Relaxed point defects in Ta3TeBr7 (P3m1)

Each is one defect in a periodic cell, named by the atoms that it adds and removes. Nearby atoms may have rearranged, and its site needn't be the most stable one. Unless it was free, the lattice is the bulk crystal's, which may come from another functional.

Ta in place of one Br atom (Br34Ta16Te5, charge -1, atomic moments summing to 0.6 μB), loosely relaxed in r2SCAN+rVV10:
55
Lattice="3.5754 -6.1928 6.7828 10.7263 6.1928 0 0 12.3857 6.7828" pbc="T T T"
Ta 9.3 5.438 0.046
Br 5.369 3.066 1.449
Ta 2.664 3.15 1.379
Br 7.106 6.197 1.413
Te 3.428 5.943 2.181
Te 10.777 6.314 2.162
Br 5.331 1.135 4.954
Br 9.008 13.426 5.043
Br 1.765 1.044 5.103
Br 8.901 1.009 5.097
Br 12.5 1.116 5.143
Br 10.672 4.077 5.097
Br 1.759 7.244 5.127
Br 5.352 7.202 5.116
Br 8.855 7.196 5.13
Br 7.142 10.279 5.074
Br 3.536 -2.057 5.244
Br 3.548 4.069 5.184
Br 7.112 4.078 5.431
Br 3.572 10.349 5.392
Br 10.722 10.301 5.365
Ta 5.641 -1.025 6.666
Ta 7.204 14.044 6.735
Ta 3.726 -4.386 6.828
Ta 8.495 -0.901 6.779
Ta 7.069 1.507 6.829
Ta 5.002 5.339 6.847
Ta 9.231 5.306 6.817
Ta 12.136 5.335 6.774
Ta 2.109 5.364 6.832
Ta 10.683 7.832 6.801
Ta 3.562 7.869 6.824
Ta 1.444 11.647 6.817
Ta 5.734 11.583 6.767
Ta 8.598 11.556 6.761
Br 3.548 -0.033 8.074
Br 5.32 3.032 8.24
Br 8.891 3 8.208
Br 12.575 3.119 8.194
Br 7.125 6.19 8.233
Br 5.361 9.331 8.193
Br 8.897 9.281 8.177
Br 12.482 9.265 8.203
Br 1.801 9.352 8.219
Br 10.705 12.417 8.187
Br 3.587 12.569 8.189
Br 8.95 15.512 8.175
Te 3.557 6.207 8.95
Te 10.7 6.153 8.91
Te 7.178 12.419 8.878
Br 7.195 10.316 11.603
Br 5.414 7.268 11.814
Br 3.574 4.172 11.918
Br 8.929 7.268 11.853
Br 10.74 10.351 12.166

Te in place of one Ta atom (Br35Ta14Te6, charge +1), loosely relaxed in r2SCAN+rVV10:
55
Lattice="3.5754 -6.1928 6.7828 10.7263 6.1928 0 0 12.3857 6.7828" pbc="T T T"
Br 1.985 2.995 1.403
Br 7.248 6.204 1.372
Br 5.45 3.103 1.462
Te 10.851 6.068 2.142
Br 1.656 1.378 4.741
Br 10.347 4.02 4.752
Br 3.541 4.101 5.047
Br 8.827 7.267 5.046
Br 7.145 10.337 5.039
Br 8.944 13.481 5.042
Br 8.951 0.999 5.097
Br 1.783 7.244 5.07
Br 5.404 7.212 5.073
Br 7.18 -2.095 5.208
Br 5.266 0.987 5.198
Br 12.516 1.118 5.167
Br 7.055 4.074 5.318
Br 3.616 10.297 5.348
Br 10.677 10.398 5.31
Br 3.709 -2.135 5.505
Ta 10.718 7.903 6.649
Ta 4.991 5.307 6.739
Ta 9.234 5.318 6.653
Ta 8.605 11.596 6.736
Ta 8.696 -0.85 6.829
Ta 7.155 1.645 6.783
Ta 2.109 5.35 6.751
Ta 3.603 7.833 6.766
Ta 1.525 11.472 6.826
Ta 5.725 11.537 6.791
Ta 7.172 14.074 6.789
Ta 3.568 -4.467 6.908
Ta 5.66 -0.839 6.936
Te 11.939 5.489 7.153
Br 9.021 3.078 8.073
Br 7.129 6.157 8.074
Br 12.54 9.203 8.064
Br 8.929 9.31 8.057
Br 9.011 15.478 8.122
Br 5.379 3.063 8.17
Br 1.821 9.221 8.161
Br 5.414 9.247 8.158
Br 3.627 12.328 8.225
Br 10.735 12.387 8.162
Br 3.927 -0.055 8.601
Br 12.754 2.818 8.578
Te 7.33 -0.013 8.944
Te 3.586 6.156 8.884
Te 7.183 12.382 8.903
Te 10.348 6.406 9.034
Br 3.633 4.094 11.868
Br 5.412 7.207 11.968
Br 8.857 7.282 11.967
Br 10.766 10.34 12.124
Ta 12.916 11.549 13.543

Te in place of one Ta atom (Br35Ta14Te6, charge -1), loosely relaxed in r2SCAN+rVV10:
55
Lattice="3.5754 -6.1928 6.7828 10.7263 6.1928 0 0 12.3857 6.7828" pbc="T T T"
Br 2.015 2.985 1.433
Br 7.238 6.183 1.405
Br 5.443 3.096 1.455
Te 10.819 6.06 2.127
Br 1.632 1.39 4.736
Br 10.341 4.038 4.774
Br 8.805 7.274 5.022
Br 7.128 10.343 5.03
Br 8.925 13.481 5.032
Br 8.958 1.018 5.088
Br 3.534 4.101 5.052
Br 1.766 7.249 5.067
Br 5.386 7.215 5.094
Br 7.179 -2.089 5.164
Br 5.28 0.994 5.249
Br 12.517 1.133 5.209
Br 7.044 4.092 5.341
Br 3.61 10.297 5.325
Br 10.659 10.413 5.305
Br 3.719 -2.12 5.513
Ta 10.682 7.906 6.639
Ta 2.096 5.354 6.747
Ta 9.231 5.357 6.658
Ta 8.582 11.602 6.733
Ta 8.674 -0.827 6.811
Ta 7.194 1.655 6.817
Ta 4.969 5.308 6.757
Ta 3.569 7.839 6.769
Ta 1.489 11.507 6.762
Ta 5.7 11.544 6.783
Ta 7.155 14.082 6.789
Ta 9.347 17.724 6.776
Ta 3.644 -4.534 6.905
Ta 5.754 -0.856 6.956
Te 11.937 5.512 7.157
Br 9.041 3.122 8.103
Br 7.111 6.189 8.079
Br 12.517 9.219 8.071
Br 5.398 9.252 8.147
Br 8.897 9.321 8.054
Br 9.007 15.433 8.116
Br 5.376 3.093 8.209
Br 1.805 9.236 8.154
Br 3.615 12.326 8.209
Br 10.715 12.386 8.159
Br 3.931 -0.05 8.618
Br 12.772 2.835 8.584
Te 3.54 6.165 8.887
Te 7.159 12.381 8.896
Te 7.331 0.025 8.963
Te 10.345 6.431 9.032
Br 3.608 4.103 11.821
Br 5.413 7.232 11.887
Br 8.842 7.289 11.959
Br 10.758 10.331 12.122

Te in place of one Br atom (Br34Ta15Te6, charge +1), loosely relaxed in r2SCAN+rVV10:
55
Lattice="3.5754 -6.1928 6.7828 10.7263 6.1928 0 0 12.3857 6.7828" pbc="T T T"
Ta 9.262 5.35 0.005
Br 7.104 6.217 1.344
Br 1.782 3.043 1.39
Br 5.331 3.128 1.384
Te 10.704 6.183 2.132
Br 9.042 1.03 5.046
Te 5.312 1.052 4.987
Br 1.795 1.059 5.089
Br 3.571 4.142 5.082
Br 10.717 4.12 5.086
Br 1.753 7.256 5.115
Br 5.378 7.268 5.076
Br 8.918 7.281 5.1
Br 7.153 10.294 5.138
Br 8.951 13.429 5.122
Br 3.545 -2.116 5.329
Br 7.181 4.181 5.325
Br 3.572 10.33 5.378
Br 10.722 10.342 5.375
Ta 5.698 -0.933 6.724
Ta 8.592 -0.847 6.717
Ta 7.222 1.726 6.722
Ta 3.545 -4.534 6.779
Ta 2.128 5.367 6.798
Ta 5.036 5.383 6.775
Ta 9.277 5.391 6.782
Ta 12.172 5.363 6.778
Ta 3.579 7.881 6.795
Ta 10.733 7.883 6.796
Ta 1.442 11.527 6.811
Ta 5.693 11.528 6.837
Ta 8.603 11.554 6.822
Ta 7.155 14.066 6.824
Br 5.398 3.148 8.146
Br 3.557 -0.05 8.155
Br 8.968 3.129 8.166
Br 12.481 3.07 8.151
Br 7.159 6.248 8.16
Br 1.776 9.278 8.202
Br 5.374 9.279 8.212
Br 8.942 9.306 8.21
Br 12.554 9.281 8.17
Br 3.562 12.391 8.195
Br 10.718 12.408 8.198
Br 8.933 15.479 8.202
Te 7.039 0.068 8.841
Te 3.582 6.2 8.908
Te 10.727 6.204 8.911
Te 7.114 12.411 8.956
Br 7.199 10.205 11.837
Br 3.57 4.084 11.896
Br 5.384 7.211 11.895
Br 8.922 7.216 11.923
Br 12.486 13.408 11.856
Br 10.731 10.296 12.136

Te in place of one Br atom (Br34Ta15Te6, charge +3), relaxed in r2SCAN+rVV10:
55
Lattice="3.5754 -6.1928 6.7828 10.7263 6.1928 0 0 12.3857 6.7828" pbc="T T T"
Br 1.765 3.088 1.401
Br 5.348 3.058 1.39
Br 7.136 6.189 1.404
Te 10.705 6.204 2.128
Br 1.879 1.023 5.063
Br 5.348 1.016 5.07
Br 8.954 1.03 5.087
Br 12.463 1.047 5.103
Br 3.593 4.068 5.109
Br 10.726 4.099 5.086
Br 5.385 7.233 5.076
Te 10.666 10.303 5.052
Br 8.944 13.511 5.052
Br 1.773 7.227 5.163
Br 8.945 7.207 5.21
Br 7.111 10.362 5.195
Br 7.149 4.117 5.344
Br 3.559 10.327 5.349
Br 3.556 -2.076 5.351
Ta 3.545 -4.504 6.796
Ta 5.678 -0.861 6.787
Ta 8.598 -0.839 6.791
Ta 12.828 -0.846 6.78
Ta 7.139 1.655 6.773
Ta 1.988 5.191 6.759
Ta 5.033 5.348 6.762
Ta 9.271 5.282 6.809
Ta 12.183 5.362 6.758
Ta 3.604 7.879 6.786
Ta 10.907 8.049 6.766
Ta 1.408 11.522 6.782
Ta 5.596 11.616 6.81
Ta 8.785 11.637 6.761
Ta 7.133 14.084 6.767
Br 5.372 9.286 8.143
Br 9.008 9.342 8.136
Br 8.94 15.455 8.149
Br 3.55 0.018 8.15
Br 5.354 3.1 8.165
Br 8.94 3.073 8.161
Br 12.461 3.125 8.161
Br 7.129 6.201 8.156
Br 1.79 9.276 8.176
Br 3.539 12.403 8.186
Br 10.745 12.425 8.247
Br 12.579 9.266 8.321
Te 7.114 -0.014 8.909
Te 3.502 6.168 8.857
Te 10.657 6.271 8.868
Te 7.162 12.29 8.875
Br 3.551 4.098 11.861
Br 5.353 7.229 11.887
Br 8.884 7.272 11.868
Br 7.14 10.273 11.894
Br 10.703 10.324 12.144

Te in place of one Br atom (Br34Ta15Te6, charge -1), loosely relaxed in r2SCAN+rVV10:
55
Lattice="3.5754 -6.1928 6.7828 10.7263 6.1928 0 0 12.3857 6.7828" pbc="T T T"
Ta 9.273 5.34 0.028
Br 1.781 3.062 1.384
Br 5.352 3.087 1.401
Br 7.152 6.192 1.412
Te 10.724 6.184 2.142
Te 5.287 1.075 4.887
Br 1.804 1.044 5.112
Br 9.035 1.037 5.072
Br 12.491 1.021 5.108
Br 3.579 4.134 5.105
Br 10.726 4.105 5.108
Br 1.767 7.241 5.109
Br 5.382 7.248 5.101
Br 8.922 7.258 5.113
Br 7.153 10.283 5.122
Br 8.967 13.432 5.119
Br 3.546 -2.121 5.356
Br 7.177 4.186 5.36
Br 3.579 10.317 5.374
Br 10.737 10.323 5.372
Ta 5.716 -0.822 6.704
Ta 7.145 1.653 6.703
Ta 3.574 -4.532 6.804
Ta 8.587 -0.83 6.768
Ta 2.136 5.363 6.806
Ta 5.036 5.363 6.804
Ta 9.282 5.367 6.807
Ta 12.185 5.353 6.805
Ta 3.576 7.865 6.805
Ta 10.739 7.865 6.809
Ta 1.444 11.538 6.805
Ta 5.71 11.547 6.819
Ta 8.607 11.544 6.803
Ta 7.148 14.053 6.819
Br 3.567 -0.033 8.188
Br 5.389 3.131 8.188
Br 8.957 3.119 8.171
Br 12.482 3.065 8.182
Br 7.16 6.25 8.183
Br 1.779 9.277 8.205
Br 5.371 9.282 8.207
Br 8.94 9.292 8.207
Br 12.541 9.285 8.201
Br 3.573 12.395 8.184
Br 10.729 12.397 8.202
Br 8.956 15.462 8.21
Te 7.118 0.019 8.871
Te 3.582 6.195 8.925
Te 10.741 6.197 8.925
Te 7.166 12.379 8.934
Br 3.575 4.084 11.897
Br 5.386 7.219 11.887
Br 8.923 7.224 11.896
Br 7.194 10.231 11.856
Br 10.743 10.3 12.156

Te in place of one Br atom (Br34Ta15Te6, charge +2, atomic moments summing to 0.7 μB), loosely relaxed in r2SCAN+rVV10:
55
Lattice="3.5754 -6.1928 6.7828 10.7263 6.1928 0 0 12.3857 6.7828" pbc="T T T"
Br 1.776 3.089 1.391
Br 5.334 3.069 1.392
Br 7.131 6.187 1.409
Te 10.703 6.198 2.127
Br 1.853 1.01 5.077
Br 5.333 1.03 5.073
Br 8.95 1.038 5.089
Br 12.462 1.047 5.104
Br 3.618 4.072 5.082
Br 10.729 4.094 5.086
Br 5.398 7.242 5.094
Br 7.092 10.344 5.134
Te 10.71 10.324 5.109
Br 8.921 13.483 5.079
Br 8.925 7.192 5.168
Br 1.808 7.252 5.157
Br 3.559 -2.076 5.348
Br 7.155 4.122 5.349
Br 3.561 10.334 5.353
Ta 3.559 -4.518 6.784
Ta 5.679 -0.847 6.778
Ta 8.587 -0.836 6.788
Ta 12.828 -0.839 6.787
Ta 7.13 1.656 6.774
Ta 2.089 5.23 6.76
Ta 5.034 5.348 6.766
Ta 9.276 5.281 6.811
Ta 12.185 5.336 6.774
Ta 3.625 7.909 6.812
Ta 10.83 7.971 6.764
Ta 1.412 11.55 6.78
Ta 5.616 11.62 6.8
Ta 8.693 11.566 6.753
Ta 7.103 14.09 6.771
Br 8.968 9.301 8.148
Br 3.552 0.015 8.165
Br 5.353 3.111 8.175
Br 8.944 3.072 8.174
Br 12.474 3.107 8.174
Br 7.138 6.202 8.17
Br 1.792 9.289 8.189
Br 5.39 9.306 8.165
Br 12.564 9.267 8.241
Br 3.552 12.41 8.187
Br 10.741 12.394 8.168
Br 8.923 15.452 8.165
Te 7.119 -0.008 8.905
Te 3.515 6.208 8.89
Te 10.685 6.246 8.892
Te 7.18 12.333 8.887
Br 3.553 4.094 11.874
Br 5.359 7.235 11.867
Br 8.871 7.273 11.858
Br 7.136 10.285 11.88
Br 10.699 10.327 12.137

Br in place of one Ta atom (Br36Ta14Te5, charge -2), relaxed in r2SCAN+rVV10:
55
Lattice="3.5754 -6.1928 6.7828 10.7263 6.1928 0 0 12.3857 6.7828" pbc="T T T"
Br 2.048 2.97 1.403
Br 7.257 6.197 1.414
Br 5.469 3.112 1.508
Te 10.824 6.081 2.136
Br 1.639 1.47 4.719
Br 10.281 3.987 4.747
Br 3.541 4.095 5.045
Br 7.126 10.366 5.029
Br 8.906 13.495 5.024
Br 8.976 0.995 5.097
Br 1.766 7.226 5.078
Br 5.382 7.199 5.096
Br 8.791 7.28 5.057
Br 7.222 -2.099 5.17
Br 5.315 0.995 5.232
Br 12.543 1.113 5.185
Br 10.649 10.403 5.334
Br 7.059 4.093 5.37
Br 3.623 10.278 5.354
Br 3.797 -2.161 5.453
Ta 9.314 5.349 6.667
Ta 10.722 7.83 6.651
Ta 8.588 11.619 6.739
Ta 8.692 -0.831 6.834
Ta 7.219 1.644 6.827
Ta 2.097 5.326 6.76
Ta 4.97 5.28 6.761
Ta 3.573 7.813 6.784
Ta 1.501 11.492 6.785
Ta 5.72 11.538 6.816
Ta 7.163 14.08 6.818
Ta 9.368 17.726 6.786
Ta 3.662 -4.532 6.887
Ta 5.758 -0.865 6.937
Br 11.892 5.525 6.925
Br 7.093 6.144 8.044
Br 8.917 9.355 8.016
Br 9.084 3.106 8.113
Br 12.548 9.179 8.074
Br 9.023 15.441 8.133
Br 5.384 3.061 8.21
Br 1.811 9.218 8.175
Br 5.416 9.219 8.159
Br 10.732 12.391 8.169
Br 3.621 12.286 8.263
Br 3.887 -0.09 8.505
Br 12.785 2.886 8.47
Te 3.552 6.132 8.896
Te 7.181 12.373 8.923
Te 7.316 0.014 8.969
Te 10.115 6.554 9.069
Br 3.626 4.085 11.839
Br 5.446 7.193 11.89
Br 8.829 7.291 12.053
Br 10.77 10.328 12.147

Br in place of one Ta atom (Br36Ta14Te5, charge -1, atomic moments summing to 0.7 μB), relaxed in r2SCAN+rVV10:
55
Lattice="3.5754 -6.1928 6.7828 10.7263 6.1928 0 0 12.3857 6.7828" pbc="T T T"
Br 2.03 2.982 1.424
Br 7.247 6.187 1.417
Br 5.46 3.097 1.481
Te 10.825 6.077 2.14
Br 1.64 1.385 4.762
Br 10.347 4.037 4.786
Br 3.538 4.084 5.043
Br 8.814 7.27 5.047
Br 7.13 10.351 5.018
Br 8.918 13.482 5.023
Br 8.983 1.01 5.096
Br 1.767 7.227 5.07
Br 5.386 7.205 5.089
Br 7.206 -2.094 5.168
Br 5.314 0.991 5.222
Br 12.539 1.115 5.197
Br 3.617 10.285 5.34
Br 10.661 10.385 5.316
Br 7.071 4.095 5.353
Br 3.747 -2.137 5.497
Ta 9.284 5.328 6.649
Ta 10.73 7.863 6.633
Ta 2.104 5.331 6.749
Ta 4.971 5.288 6.746
Ta 8.588 11.605 6.725
Ta 8.688 -0.83 6.824
Ta 7.21 1.644 6.818
Ta 3.572 7.821 6.772
Ta 1.501 11.499 6.782
Ta 5.712 11.532 6.796
Ta 7.17 14.079 6.809
Ta 9.36 17.725 6.792
Ta 3.651 -4.523 6.904
Ta 5.751 -0.86 6.941
Br 11.873 5.532 7.099
Br 7.116 6.162 8.04
Br 8.918 9.321 8.014
Br 9.077 3.122 8.107
Br 5.416 9.228 8.144
Br 12.535 9.173 8.07
Br 9.025 15.431 8.13
Br 5.389 3.08 8.203
Br 1.816 9.223 8.167
Br 3.628 12.305 8.236
Br 10.729 12.37 8.156
Br 3.894 -0.062 8.524
Br 12.768 2.869 8.509
Te 3.554 6.141 8.887
Te 7.175 12.36 8.906
Te 7.317 0.019 8.964
Te 10.171 6.521 9.058
Br 3.62 4.092 11.842
Br 5.43 7.213 11.898
Br 8.835 7.295 12.017
Br 10.773 10.325 12.143

Br in place of one Ta atom (Br36Ta14Te5, charge +1, atomic moments summing to 0.8 μB), relaxed in r2SCAN+rVV10:
55
Lattice="3.5754 -6.1928 6.7828 10.7263 6.1928 0 0 12.3857 6.7828" pbc="T T T"
Br 7.251 6.185 1.393
Br 1.962 3.008 1.452
Br 5.443 3.101 1.459
Te 10.855 6.064 2.144
Br 1.666 1.365 4.766
Br 10.379 4.021 4.799
Br 3.559 4.084 5.036
Br 7.139 10.352 5.01
Br 8.926 13.471 5.01
Br 8.957 1.002 5.1
Br 1.782 7.229 5.056
Br 5.407 7.212 5.062
Br 8.845 7.261 5.06
Br 7.166 -2.089 5.217
Br 5.297 0.998 5.205
Br 12.527 1.109 5.183
Br 7.094 4.09 5.333
Br 3.608 10.299 5.327
Br 10.687 10.366 5.311
Br 3.703 -2.126 5.528
Ta 10.758 7.871 6.647
Ta 2.118 5.334 6.736
Ta 5 5.302 6.727
Ta 9.298 5.319 6.654
Ta 8.611 11.593 6.714
Ta 8.715 -0.854 6.825
Ta 7.172 1.662 6.796
Ta 3.601 7.82 6.75
Ta 1.525 11.445 6.805
Ta 5.726 11.532 6.782
Ta 7.174 14.065 6.784
Ta 9.34 17.725 6.767
Ta 3.555 -4.462 6.948
Ta 5.648 -0.824 6.967
Br 11.885 5.534 7.142
Br 7.131 6.152 8.039
Br 8.935 9.323 8.022
Br 9.041 3.107 8.115
Br 5.411 9.241 8.141
Br 12.548 9.191 8.083
Br 9.011 15.457 8.123
Br 5.411 3.071 8.189
Br 1.812 9.211 8.151
Br 3.612 12.315 8.217
Br 10.747 12.368 8.151
Br 3.909 -0.037 8.568
Br 12.724 2.842 8.55
Te 3.579 6.145 8.87
Te 7.208 12.354 8.892
Te 7.345 -0.011 8.95
Te 10.163 6.522 9.06
Br 3.616 4.099 11.843
Br 5.405 7.219 11.978
Br 8.842 7.286 11.994
Br 10.761 10.334 12.115

Br in place of one Te atom (Br36Ta15Te4, charge +1), relaxed in r2SCAN+rVV10:
55
Lattice="3.5754 -6.1928 6.7828 10.7263 6.1928 0 0 12.3857 6.7828" pbc="T T T"
Ta 9.273 5.344 0.032
Br 1.784 3.034 1.435
Br 5.377 3.094 1.443
Br 7.198 6.205 1.438
Br 10.726 6.188 1.996
Br 1.807 1.013 5.067
Br 5.332 1.015 5.119
Br 8.975 1.032 5.122
Br 12.509 1.021 5.114
Br 3.57 4.092 5.114
Br 10.729 4.093 5.067
Br 1.751 7.242 5.122
Br 5.379 7.248 5.116
Br 8.929 7.219 5.064
Br 7.132 10.288 5.125
Br 8.963 13.429 5.125
Br 3.586 -2.128 5.375
Br 7.142 4.113 5.359
Br 3.535 10.34 5.391
Br 10.722 10.315 5.365
Ta 3.577 -4.525 6.807
Ta 5.712 -0.859 6.807
Ta 8.607 -0.849 6.814
Ta 7.147 1.66 6.801
Ta 2.119 5.349 6.803
Ta 9.274 5.339 6.778
Ta 12.175 5.337 6.781
Ta 5.025 5.352 6.798
Ta 3.569 7.862 6.808
Ta 10.732 7.851 6.778
Ta 1.455 11.536 6.815
Ta 8.597 11.536 6.809
Ta 5.697 11.551 6.816
Ta 7.153 14.053 6.817
Br 3.573 -0.028 8.186
Br 12.514 3.038 8.198
Br 5.355 3.082 8.188
Br 8.959 3.077 8.175
Br 7.157 6.2 8.177
Br 1.748 9.313 8.227
Br 5.348 9.29 8.212
Br 8.929 9.261 8.178
Br 12.526 9.26 8.175
Br 3.53 12.406 8.222
Br 10.723 12.387 8.2
Br 8.98 15.503 8.225
Te 7.152 -0.01 8.926
Te 3.577 6.188 8.92
Te 10.723 6.177 8.898
Te 7.15 12.38 8.932
Br 3.576 4.109 11.907
Br 5.37 7.213 11.896
Br 8.915 7.245 11.912
Br 7.17 10.264 11.915
Br 10.767 10.331 12.177

Br in place of one Te atom (Br36Ta15Te4, charge -1), relaxed in r2SCAN+rVV10:
55
Lattice="3.5754 -6.1928 6.7828 10.7263 6.1928 0 0 12.3857 6.7828" pbc="T T T"
Ta 9.326 5.381 0.014
Br 1.792 3.049 1.43
Br 5.365 3.099 1.422
Br 7.195 6.213 1.446
Br 10.73 6.194 2.033
Br 1.807 1.015 5.048
Br 10.729 4.114 5.039
Br 8.931 7.226 5.044
Br 5.326 1.023 5.112
Br 8.982 1.049 5.111
Br 3.572 4.103 5.072
Br 1.741 7.255 5.091
Br 5.388 7.264 5.092
Br 7.131 10.307 5.106
Br 8.97 13.44 5.111
Br 3.587 -2.112 5.376
Br 7.146 4.124 5.353
Br 10.719 10.32 5.354
Br 3.543 10.356 5.382
Ta 3.579 -4.569 6.793
Ta 5.722 -0.853 6.807
Ta 8.607 -0.828 6.809
Ta 7.151 1.663 6.792
Ta 12.164 5.344 6.78
Ta 2.136 5.369 6.779
Ta 5.002 5.375 6.778
Ta 9.294 5.357 6.773
Ta 10.734 7.845 6.77
Ta 3.561 7.864 6.788
Ta 1.408 11.574 6.795
Ta 5.703 11.571 6.814
Ta 8.588 11.554 6.8
Ta 7.163 14.065 6.812
Br 3.576 -0.007 8.188
Br 5.349 3.094 8.174
Br 8.955 3.088 8.173
Br 12.518 3.053 8.203
Br 7.154 6.207 8.177
Br 1.754 9.319 8.214
Br 5.363 9.294 8.188
Br 8.931 9.274 8.173
Br 12.529 9.276 8.164
Br 3.537 12.411 8.233
Br 10.725 12.398 8.194
Br 8.977 15.512 8.221
Te 7.156 0.004 8.923
Te 3.567 6.2 8.906
Te 10.728 6.189 8.905
Te 7.157 12.392 8.93
Br 3.578 4.128 11.824
Br 5.38 7.228 11.832
Br 12.501 13.422 11.837
Br 8.914 7.263 11.907
Br 7.176 10.286 11.893
Br 10.766 10.343 12.17
